Relaxed surfaces of Ta3HfB4Pb (Cmcm)

Miller indices refer to the conventional cell with roughly a = 3.2 Å, b = 47.2 Å, c = 3.3 Å. A slab's termination, or an adsorbate's site, needn't be the most stable one. Unless it was free, the lattice is the bulk crystal's, which may come from another functional.

A (010) slab (8 B, 2 Hf, 2 Pb and 6 Ta atoms), relaxed in r2SCAN:
18
Lattice="3.1481 0 0 0 3.2964 0 0 0 35.5512" pbc="T T F"
Pb 0 0.824 7.367
Hf 1.574 2.472 9.835
B 0 0.824 10.827
B 1.574 0.824 11.715
Ta 0 2.472 12.49
Ta 1.574 0.824 14.355
B 0 2.472 15.086
B 1.574 2.472 16.121
Ta 0 0.824 16.86
Ta 1.574 2.472 18.691
B 0 0.824 19.43
B 1.574 0.824 20.465
Ta 0 2.472 21.196
Ta 1.574 0.824 23.061
B 0 2.472 23.836
B 1.574 2.472 24.724
Hf 0 0.824 25.717
Pb 1.574 2.472 28.185

A (151) slab (40 B, 10 Hf, 10 Pb and 30 Ta atoms), relaxed in r2SCAN with the first 30 atoms held:
90
Lattice="4.5582 0 0 0.8774 24.2998 0 0 0 25.0247" pbc="T T F"
Ta 1.369 9.889 10.604
B 1.264 19.623 10.607
Hf 2.561 5.251 10.658
B 2.456 15.088 10.686
B 3.648 10.601 10.776
B 0.281 6.194 10.885
B 4.735 20.239 11.927
B 1.369 15.832 12.036
B 2.561 11.345 12.126
B 3.753 6.81 12.204
Ta 3.648 16.543 12.207
Hf 2.456 21.181 12.154
Pb 2.665 2.427 12.319
Ta 4.84 12.062 12.298
Ta 1.473 7.558 12.384
Ta 1.369 18.341 12.64
Ta 2.561 13.837 12.726
Pb 4.735 23.473 12.706
Ta 3.753 9.356 12.817
B 3.648 19.09 12.821
Hf 0.386 4.718 12.871
B 4.84 14.555 12.899
B 1.473 10.068 12.989
B 2.665 5.661 13.098
B 2.561 19.706 14.14
B 3.753 15.299 14.249
B 4.944 10.811 14.339
B 1.578 6.276 14.417
Ta 1.473 16.01 14.421
Hf 4.84 20.648 14.367
Hf 2.216 21.777 7.447
Pb 4.523 23.718 7.448
B 4.51 21.002 7.458
Pb 2.471 4.126 7.699
B 1.191 16.858 7.693
B 2.393 12.455 7.796
Ta 3.459 17.477 7.819
B 3.553 8.067 7.894
Ta 4.656 13.077 7.926
Ta 1.255 8.677 8.049
B 4.684 15.518 8.233
Ta 1.149 19.23 8.304
B 3.417 19.917 8.263
Hf 4.72 5.974 8.417
B 1.3 11.117 8.384
Ta 2.397 14.864 8.369
Ta 3.567 10.439 8.457
B 2.457 6.826 8.607
B 2.342 20.707 9.65
Pb 0.287 2.88 9.849
Hf 4.594 21.62 9.85
B 4.74 11.886 9.939
B 3.537 16.35 9.853
B 1.373 7.372 10.016
Ta 1.262 17.03 10.024
Pb 2.319 23.922 10.022
Ta 2.462 12.591 10.119
Ta 3.656 8.112 10.227
Ta 3.542 18.836 10.436
Ta 4.733 14.357 10.497
Ta 2.668 11.543 14.528
Ta 3.858 7.064 14.589
Ta 3.745 17.788 14.798
Ta 4.938 13.309 14.906
Pb 0.523 1.978 15.003
Ta 1.58 8.87 15.001
B 1.469 18.528 15.009
B 2.66 14.014 15.086
Hf 2.806 4.28 15.175
B 3.864 9.549 15.172
Pb 2.555 23.019 15.176
B 0.5 5.193 15.374
B 4.943 19.074 16.418
B 1.542 14.782 16.641
Ta 3.833 15.46 16.567
Hf 2.68 19.926 16.608
Ta 1.693 6.669 16.72
Ta 0.445 11.035 16.656
B 3.984 5.982 16.762
B 2.716 10.381 16.791
Ta 1.587 17.223 16.976
Ta 2.744 12.823 17.099
B 3.847 17.833 17.131
Ta 3.941 8.423 17.206
B 5.007 13.445 17.228
B 1.651 9.041 17.332
Pb 4.929 21.774 17.325
Pb 2.877 2.182 17.577
Hf 0.626 4.122 17.577
B 2.89 4.897 17.566

A (171) slab (40 B, 10 Hf, 10 Pb and 30 Ta atoms), relaxed in r2SCAN with the first 32 atoms held:
90
Lattice="4.5582 0 0 -1.5065 24.9315 0 0 0 25.8829" pbc="T T F"
B 3.648 11.008 11.003
Ta 0.177 14.786 11.076
Hf 0.072 22.152 11.158
B 2.456 15.486 11.312
Ta -1.015 19.28 11.39
B 1.264 20.01 11.637
Pb 2.665 2.729 11.815
Pb 2.351 24.385 11.911
B 3.753 7.105 12.089
Ta 1.473 7.835 12.335
B 2.561 11.629 12.414
Hf 0.386 4.962 12.568
Ta 0.281 12.328 12.65
B 1.369 16.106 12.723
B 2.665 5.881 12.878
Ta 3.753 9.587 12.926
Ta -0.911 16.8 12.957
B 0.177 20.506 13.005
B 1.473 10.28 13.16
Ta 2.561 14.059 13.233
Hf 2.456 21.424 13.315
B 0.281 14.758 13.469
Ta 1.369 18.552 13.548
B -0.911 19.282 13.794
Pb 0.491 2.001 13.972
Pb 0.177 23.658 14.068
B 1.578 6.377 14.246
Ta 3.857 7.107 14.493
B 0.386 10.901 14.571
Hf 2.77 4.235 14.725
Ta 2.665 11.601 14.807
B -0.806 15.379 14.88
Pb 2.476 4.797 7.399
B 3.551 8.769 7.901
Ta 1.256 9.365 8.104
Hf 0.163 6.637 8.226
B 2.392 13.152 8.201
Ta 0.095 13.758 8.388
B 2.453 7.473 8.491
B 1.194 17.562 8.499
Ta 3.566 11.082 8.676
B 1.296 11.767 8.661
Ta -1.095 18.163 8.684
B -0.027 21.77 8.713
Hf 2.222 22.593 8.849
B 0.124 16.17 8.92
Ta 2.396 15.501 8.988
Pb -0.036 24.525 9.077
Pb 0.256 3.379 9.339
Ta 1.155 19.89 9.324
B -1.134 20.594 9.35
B 1.37 7.89 9.949
Ta 3.652 8.598 10.23
B 0.178 12.384 10.284
Hf 2.552 5.741 10.376
Ta 2.462 13.064 10.527
B -1.016 16.836 10.598
B 0.28 6.635 10.684
Ta 1.361 10.344 10.749
Ta 1.267 17.503 10.831
B 2.353 21.2 10.822
B 0.489 5.187 15.061
Ta 1.575 8.884 15.052
Ta 1.481 16.043 15.134
B 2.562 19.752 15.199
B 3.858 9.55 15.284
Ta 0.38 13.323 15.356
Hf 0.29 20.646 15.507
B 2.664 14.003 15.599
Ta -0.81 17.788 15.653
B 1.472 18.497 15.934
B 3.976 5.793 16.533
Pb 2.586 23.008 16.544
Ta 1.687 6.497 16.558
Pb 2.878 1.862 16.806
Ta 0.446 10.886 16.895
Hf 0.62 3.794 17.034
B 2.718 10.216 16.963
B 2.869 4.617 17.17
Ta 3.937 8.223 17.199
B 1.546 14.62 17.222
Ta -0.724 15.305 17.207
B 1.648 8.825 17.384
B 0.389 18.914 17.392
Ta 2.747 12.628 17.495
B 0.45 13.235 17.682
Hf 2.679 19.75 17.657
Ta 1.586 17.022 17.779
B -0.709 17.618 17.981
Pb 0.366 21.59 18.484

A (171) slab (40 B, 10 Hf, 10 Pb and 30 Ta atoms), relaxed in r2SCAN with the first 34 atoms held:
90
Lattice="4.5582 0 0 -1.5065 24.9315 0 0 0 25.6083" pbc="T T F"
Ta 1.369 10.315 10.769
Ta 1.264 17.528 10.799
B 2.351 21.233 10.848
B 3.648 11.008 11.003
Ta 0.177 14.786 11.076
Hf 0.072 22.152 11.158
B 2.456 15.486 11.312
Ta -1.015 19.28 11.39
B 1.264 20.01 11.637
Pb 2.665 2.729 11.815
Pb 2.351 24.385 11.911
B 3.753 7.105 12.089
Ta 1.473 7.835 12.335
B 2.561 11.629 12.414
Hf 0.386 4.962 12.568
Ta 0.281 12.328 12.65
B 1.369 16.106 12.723
B 2.665 5.881 12.878
Ta 3.753 9.587 12.926
Ta -0.911 16.8 12.957
B 0.177 20.506 13.005
B 1.473 10.28 13.16
Ta 2.561 14.059 13.233
Hf 2.456 21.424 13.315
B 0.281 14.758 13.469
Ta 1.369 18.552 13.548
B -0.911 19.282 13.794
Pb 0.491 2.001 13.972
Pb 0.177 23.658 14.068
B 1.578 6.377 14.246
Ta 3.857 7.107 14.493
B 0.386 10.901 14.571
Hf 2.77 4.235 14.725
Ta 2.665 11.601 14.807
Pb 2.443 4.806 7.309
Pb 3.816 0.937 7.519
B 3.544 8.766 7.897
Ta 1.251 9.362 8.103
Hf 0.145 6.636 8.228
B 2.39 13.148 8.204
Ta 0.095 13.758 8.392
B 2.442 7.473 8.485
B 1.2 17.577 8.485
Ta 3.561 11.076 8.678
B 1.293 11.762 8.677
Ta -1.093 18.182 8.676
B -0.015 21.782 8.683
Hf 2.241 22.616 8.829
B 0.12 16.182 8.927
Ta 2.396 15.502 8.984
Pb -0.008 24.6 9.223
Ta 1.173 19.914 9.324
B -1.124 20.611 9.348
Pb 0.199 3.485 9.355
B 1.366 7.89 9.948
Ta 3.65 8.596 10.229
B 0.183 12.375 10.284
Hf 2.546 5.731 10.361
Ta 2.463 13.062 10.527
B -1.016 16.84 10.589
B 0.278 6.627 10.682
B -0.808 15.35 14.871
B 0.489 5.184 15.057
Ta 1.576 8.881 15.053
Ta 1.483 16.031 15.131
B 2.566 19.733 15.222
B 3.858 9.546 15.284
Ta 0.381 13.313 15.355
B 2.663 13.99 15.597
Hf 0.278 20.58 15.557
Ta -0.807 17.75 15.653
B 1.478 18.448 15.94
Pb 2.544 22.368 16.336
B 3.976 5.787 16.533
Ta 1.687 6.489 16.56
Pb 2.878 1.878 16.789
Ta 0.447 10.878 16.896
Hf 0.618 3.789 17.03
B 2.72 10.209 16.959
B 2.868 4.608 17.172
Ta 3.938 8.217 17.199
B 1.549 14.608 17.212
Ta -0.721 15.284 17.205
B 1.65 8.816 17.385
B 0.397 18.896 17.375
Ta 2.748 12.616 17.494
B 0.455 13.22 17.681
Hf 2.699 19.685 17.67
Ta 1.59 17 17.786
B -0.688 17.581 17.982

A (131) slab (40 B, 10 Hf, 10 Pb and 30 Ta atoms), relaxed in r2SCAN with the first 35 atoms held:
90
Lattice="4.5582 0 0 -1.2968 23.8694 0 0 0 26.2403" pbc="T T F"
B 2.561 19.464 10.984
Hf 0.386 4.423 11.11
Hf 0.281 20.423 11.122
B 2.665 5.383 11.249
B -0.806 15.086 11.501
Pb 2.561 22.756 11.46
Ta 1.473 15.81 11.606
Ta -0.806 17.64 11.87
B 0.386 10.626 12.007
B 1.473 18.403 11.98
Ta 2.665 11.357 12.112
Ta 0.386 13.164 12.373
B 1.578 6.118 12.505
B 2.665 13.895 12.479
Ta 3.857 6.88 12.615
Ta 1.578 8.711 12.88
Pb 0.491 1.765 13.026
B 3.857 9.435 12.984
B 0.386 19.138 13.237
Hf 2.77 4.098 13.363
Hf 2.665 20.098 13.376
B 0.491 5.057 13.502
Pb 0.386 22.43 13.713
B 1.578 14.76 13.754
Ta -0.701 15.484 13.859
Ta 1.578 17.315 14.124
B -0.701 18.077 14.234
B 2.77 10.301 14.26
Ta 0.491 11.031 14.365
Ta 2.77 12.838 14.627
B 0.491 13.569 14.732
B 3.962 5.792 14.758
Ta 1.683 6.555 14.868
Ta 3.962 8.385 15.133
B 1.683 9.109 15.238
B 0.223 11.374 7.596
Ta 2.488 12.023 7.703
Ta 0.208 13.791 7.958
B 2.503 14.444 8.033
B 1.38 6.996 8.097
Ta 3.642 7.614 8.196
Pb 0.293 3.044 8.262
B 3.674 10.093 8.314
Ta 1.391 9.405 8.438
Pb 0.188 22.429 8.72
Hf 2.542 4.957 8.796
B 0.187 19.664 8.786
Hf 2.443 20.482 8.778
B 0.281 5.82 8.923
B 1.408 15.482 9.085
Ta 3.673 16.083 9.374
B -0.917 18.602 9.625
Ta 1.364 17.924 9.703
B 2.566 10.985 9.783
Ta 0.29 11.706 9.904
Ta 2.569 13.478 10.158
B 0.285 14.205 10.25
B 3.756 6.485 10.273
Ta 1.481 7.245 10.414
Pb 2.646 1.991 10.478
Ta 3.747 9.053 10.612
B 1.478 9.78 10.738
B 2.772 18.791 15.542
Pb 2.91 1.503 15.741
Hf 0.629 3.843 15.687
Hf 0.498 19.725 15.685
B 2.888 4.769 15.807
B -0.593 14.426 15.976
Ta 1.683 15.137 16.072
Ta -0.599 16.922 16.325
Pb 2.772 22.143 16.261
B 1.685 17.677 16.477
Ta 2.847 10.685 16.577
B 0.55 10.047 16.716
Ta 0.571 12.525 16.835
Ta 4.077 6.352 17.027
B 1.81 5.67 17.122
B 2.837 13.097 17.159
Ta 1.772 8.143 17.355
B 4.041 8.77 17.426
B 0.605 18.338 17.855
B 0.717 4.657 18.019
Hf 2.9 19.201 17.965
Hf 3.01 3.885 18.094
B 1.767 14.132 18.191
Pb 0.702 1.947 18.256
Ta -0.502 14.777 18.272
Ta 1.798 16.524 18.516
Pb 0.585 21.142 18.501
B -0.493 17.151 18.653

A (110) slab (32 B, 8 Hf, 8 Pb and 24 Ta atoms), relaxed in r2SCAN:
72
Lattice="3.2964 0 0 0 23.6762 0 0 0 27.0469" pbc="T T F"
Hf 0.824 4.735 7.232
B 2.472 6.257 7.71
Pb 0.824 21.058 7.751
Ta 2.472 8.714 7.87
B 0.824 10.336 8.014
Ta 0.824 12.983 8.183
B 2.472 14.589 8.339
Pb 2.472 2.393 8.377
Ta 2.472 17.207 8.54
B 0.824 18.709 8.614
B 2.472 5.068 9.06
Ta 0.824 6.787 9.231
B 0.824 9.248 9.45
Ta 2.472 11.045 9.5
B 2.472 13.513 9.762
Ta 0.824 15.308 9.832
B 0.824 17.844 10.12
Hf 2.472 19.698 10.114
Hf 0.824 3.988 10.566
B 2.472 5.831 10.738
Ta 2.472 8.44 10.946
B 0.824 10.188 11.065
Ta 0.824 12.714 11.249
B 2.472 14.46 11.388
Ta 2.472 17.033 11.592
B 0.824 18.719 11.701
Pb 0.824 21.919 11.733
Pb 2.472 1.379 11.922
B 2.472 4.788 12.209
Ta 0.824 6.456 12.353
B 0.824 9.029 12.56
Ta 2.472 10.783 12.674
B 2.472 13.321 12.873
Ta 0.824 15.079 12.99
B 0.824 17.7 13.208
Hf 2.472 19.574 13.353
Hf 0.824 3.684 13.694
B 2.472 5.558 13.839
Ta 2.472 8.179 14.057
B 0.824 9.936 14.174
Ta 0.824 12.474 14.373
B 2.472 14.229 14.487
Ta 2.472 16.802 14.694
B 0.824 18.47 14.838
Pb 0.824 21.878 15.125
Pb 2.472 1.339 15.314
B 2.472 4.539 15.346
Ta 0.824 6.225 15.454
B 0.824 8.798 15.658
Ta 2.472 10.544 15.798
B 2.472 13.069 15.982
Ta 0.824 14.817 16.101
B 0.824 17.426 16.309
Hf 2.472 19.269 16.481
Hf 0.824 3.56 16.933
B 2.472 5.414 16.927
Ta 2.472 7.949 17.215
B 0.824 9.745 17.285
Ta 0.824 12.213 17.547
B 2.472 14.009 17.597
Ta 2.472 16.471 17.816
B 0.824 18.19 17.986
B 2.472 4.548 18.433
Ta 0.824 6.05 18.507
B 0.824 8.668 18.707
Pb 0.824 20.864 18.67
Ta 2.472 10.274 18.864
B 2.472 12.922 19.033
Ta 0.824 14.544 19.177
Pb 2.472 2.199 19.295
B 0.824 17 19.337
Hf 2.472 18.523 19.815

A (111) slab (40 B, 10 Hf, 10 Pb and 30 Ta atoms), relaxed in r2SCAN:
90
Lattice="4.5582 0 0 1.0871 23.6512 0 0 0 26.1112" pbc="T T F"
Pb 0.478 2.828 7.051
Hf 2.733 4.648 7.654
B 1.623 14.892 7.756
Ta 3.891 15.533 7.831
B 0.47 5.386 7.886
Ta 1.596 17.288 8.014
B 3.889 17.928 8.032
B 2.806 10.553 8.429
Ta 0.518 11.185 8.483
B 5.105 13.632 8.49
Ta 2.82 12.996 8.701
B 3.933 6.186 8.99
B 2.795 18.877 9.099
Ta 1.658 6.82 9.224
B 1.723 9.305 9.203
Hf 5.057 19.766 9.177
Pb 2.87 21.922 9.15
Pb 2.8 1.722 9.342
Ta 3.979 8.661 9.337
Hf 0.549 4.09 9.965
B 3.968 14.654 9.987
B 2.847 5.028 10.076
Ta 1.697 15.353 10.055
Ta 3.992 17.144 10.235
B 1.708 17.909 10.265
B 0.597 10.268 10.636
Ta 2.88 10.986 10.718
Ta 0.601 12.772 10.877
B 2.895 13.503 10.98
B 1.761 5.77 11.319
Ta 4.048 6.544 11.4
B 5.187 18.776 11.433
Hf 2.911 19.734 11.498
Ta 1.779 8.399 11.559
B 4.071 9.114 11.631
Pb 5.214 22.178 11.577
Pb 0.641 1.635 11.945
B 1.79 14.424 12.224
Hf 2.933 3.779 12.29
Ta 4.073 15.161 12.306
B 0.668 4.748 12.364
Ta 1.809 16.998 12.479
B 4.094 17.781 12.528
B 2.973 10.036 12.886
Ta 0.692 10.768 12.958
Ta 2.989 12.555 13.153
B 0.708 13.286 13.225
B 4.145 5.542 13.583
Ta 1.871 6.325 13.632
B 3.013 18.575 13.747
Ta 4.166 8.161 13.806
Hf 5.305 19.544 13.821
B 1.89 8.898 13.887
Pb 3.04 21.687 14.166
Pb 3.025 1.145 14.535
B 4.168 14.209 14.48
Hf 0.77 3.588 14.613
Ta 1.901 14.923 14.552
B 3.052 4.546 14.678
Ta 4.191 16.779 14.712
B 1.92 17.552 14.792
B 0.786 9.82 15.132
Ta 3.08 10.551 15.234
Ta 0.8 12.336 15.393
B 3.084 13.055 15.475
B 1.973 5.414 15.846
Ta 4.247 6.179 15.876
B 5.392 18.294 16.035
Ta 1.984 7.969 16.056
B 4.271 8.669 16.124
Hf 3.132 19.232 16.146
Ta 4.26 14.661 16.774
Pb 5.439 21.6 16.769
Hf 3.182 3.556 16.934
B 1.958 14.017 16.908
Ta 2.023 16.502 16.887
Pb 0.811 1.401 16.961
B 0.886 4.446 17.013
B 4.306 17.137 17.121
Ta 0.86 10.327 17.41
B 3.134 9.691 17.621
Ta 3.163 12.138 17.628
B 0.875 12.769 17.682
B 4.35 5.395 18.079
Ta 2.085 6.034 18.097
B 3.211 17.936 18.225
Ta 4.348 7.789 18.28
B 2.058 8.431 18.355
Hf 0.948 18.675 18.458
Pb 3.202 20.494 19.06

A (131) slab (40 B, 10 Hf, 10 Pb and 30 Ta atoms), relaxed in r2SCAN with the first 38 atoms held:
90
Lattice="4.5582 0 0 -1.2968 23.8694 0 0 0 27.9727" pbc="T T F"
Ta 1.473 15.81 11.606
Ta -0.806 17.64 11.87
B 0.386 10.626 12.007
B 1.473 18.403 11.98
Ta 2.665 11.357 12.112
Ta 0.386 13.164 12.373
B 1.578 6.118 12.505
B 2.665 13.895 12.479
Ta 3.857 6.88 12.615
Ta 1.578 8.711 12.88
Pb 0.491 1.765 13.026
B 3.857 9.435 12.984
B 0.386 19.138 13.237
Hf 2.77 4.098 13.363
Hf 2.665 20.098 13.376
B 0.491 5.057 13.502
Pb 0.386 22.43 13.713
B 1.578 14.76 13.754
Ta -0.701 15.484 13.859
Ta 1.578 17.315 14.124
B -0.701 18.077 14.234
B 2.77 10.301 14.26
Ta 0.491 11.031 14.365
Ta 2.77 12.838 14.627
B 0.491 13.569 14.732
B 3.962 5.792 14.758
Ta 1.683 6.555 14.868
Ta 3.962 8.385 15.133
B 1.683 9.109 15.238
Pb 2.875 1.439 15.279
B 2.77 18.812 15.49
Hf 0.596 3.772 15.616
Hf 0.491 19.772 15.629
B 2.875 4.731 15.755
B -0.596 14.434 16.008
Pb 2.77 22.105 15.966
Ta 1.683 15.159 16.112
Ta -0.596 16.989 16.377
B 0.221 11.395 7.594
Ta 2.484 12.041 7.699
Ta 0.205 13.807 7.959
B 2.5 14.459 8.042
B 1.379 7.019 8.084
Ta 3.642 7.639 8.179
Pb 0.304 3.027 8.288
B 3.67 10.11 8.31
Ta 1.39 9.425 8.432
Hf 2.546 4.977 8.777
B 0.28 5.847 8.899
B 1.395 15.489 9.093
Ta 3.671 16.107 9.408
Ta 1.359 17.904 9.677
B -0.903 18.539 9.743
B 2.564 10.996 9.781
Ta 0.29 11.711 9.904
Ta 2.569 13.483 10.161
B 3.755 6.512 10.256
B 0.284 14.207 10.251
Ta 1.479 7.262 10.404
Pb 2.655 1.989 10.485
Ta 3.747 9.066 10.608
B 1.478 9.787 10.737
B 2.547 19.417 10.884
Hf 0.251 20.303 11.022
Hf 0.38 4.472 11.062
Pb 2.592 22.392 11.123
B 2.664 5.405 11.203
B -0.797 15.084 11.507
B 1.685 17.746 16.471
Ta 2.844 10.68 16.584
B 0.548 10.033 16.724
Ta 0.564 12.533 16.846
Ta 4.067 6.304 17.016
B 1.802 5.611 17.111
B 2.827 13.113 17.162
Ta 1.767 8.115 17.345
B 4.038 8.744 17.427
B 0.606 18.416 17.765
Hf 2.897 19.363 17.901
Hf 3.001 3.738 17.964
B 0.696 4.566 17.952
Pb 0.699 1.796 18.07
B 1.758 14.137 18.202
Ta -0.51 14.763 18.311
Ta 1.792 16.577 18.497
Pb 0.628 21.72 18.61
B -0.476 17.214 18.779
B 2.987 17.945 19.918
Hf 0.723 18.68 20.19
Pb 2.973 20.507 20.826

A (131) slab (40 B, 10 Hf, 10 Pb and 30 Ta atoms), relaxed in r2SCAN with the first 36 atoms held:
90
Lattice="4.5582 0 0 -1.2968 23.8694 0 0 0 26.2789" pbc="T T F"
Ta 2.561 13.49 11.017
B 3.753 6.444 11.148
B 0.281 14.22 11.122
Ta 1.473 7.206 11.259
Ta 3.753 9.036 11.523
B 1.473 9.761 11.628
Pb 2.665 2.091 11.669
B 2.561 19.464 11.88
Hf 0.386 4.423 12.007
Hf 0.281 20.423 12.019
B 2.665 5.383 12.145
B -0.806 15.086 12.398
Pb 2.561 22.756 12.356
Ta 1.473 15.81 12.502
Ta -0.806 17.64 12.767
B 0.386 10.626 12.903
B 1.473 18.403 12.877
Ta 2.665 11.357 13.009
Ta 0.386 13.164 13.27
B 1.578 6.118 13.402
B 2.665 13.895 13.376
Ta 3.857 6.88 13.512
Ta 1.578 8.711 13.776
Pb 0.491 1.765 13.923
B 3.857 9.435 13.881
B 0.386 19.138 14.134
Hf 2.77 4.098 14.26
Hf 2.665 20.098 14.272
B 0.491 5.057 14.398
Pb 0.386 22.43 14.61
B 1.578 14.76 14.651
Ta -0.701 15.484 14.756
Ta 1.578 17.315 15.02
B -0.701 18.077 15.13
B 2.77 10.301 15.156
Ta 0.491 11.031 15.262
Hf 0.135 5.336 7.564
B 2.468 6.151 7.748
B 3.581 15.746 7.979
Pb 2.523 23.637 7.989
Ta 1.282 16.402 8.082
Ta 3.541 18.157 8.355
B 1.272 18.799 8.404
B 0.214 11.362 8.483
Ta 2.486 11.993 8.565
B 2.498 14.457 8.652
B 1.351 6.967 8.833
Ta 0.217 13.8 8.838
Pb 0.196 2.661 9.063
Ta 3.638 7.585 9.106
B 3.688 10.078 9.2
Ta 1.39 9.429 9.312
B 0.172 19.68 9.511
Hf 2.435 20.598 9.642
Hf 2.518 4.798 9.706
Pb 0.197 22.729 9.844
B 0.28 5.779 9.886
B 1.365 15.41 10.182
Ta 3.649 16.114 10.287
Ta 1.376 17.907 10.557
B -0.911 18.683 10.635
B 2.568 10.968 10.677
Ta 0.29 11.693 10.786
Ta 2.762 12.828 15.493
B 3.963 5.838 15.644
B 0.484 13.553 15.602
Ta 1.675 6.614 15.722
Ta 3.961 8.407 15.991
B 1.687 9.111 16.097
Pb 2.855 1.792 16.435
B 2.772 18.742 16.393
Hf 0.617 3.923 16.637
Hf 0.533 19.723 16.572
B 2.88 4.841 16.768
Ta 1.662 15.092 16.967
B -0.636 14.443 17.079
Ta -0.586 16.936 17.173
Pb 2.856 21.86 17.216
Ta 2.835 10.721 17.441
B 1.7 17.554 17.446
B 0.554 10.064 17.627
Ta 0.566 12.528 17.714
B 2.838 13.159 17.796
B 1.779 5.722 17.875
Ta 4.069 6.364 17.924
Ta 1.77 8.119 18.197
Pb 0.529 0.884 18.29
B 4.029 8.774 18.3
B 0.584 18.37 18.531
Hf 2.917 19.184 18.715
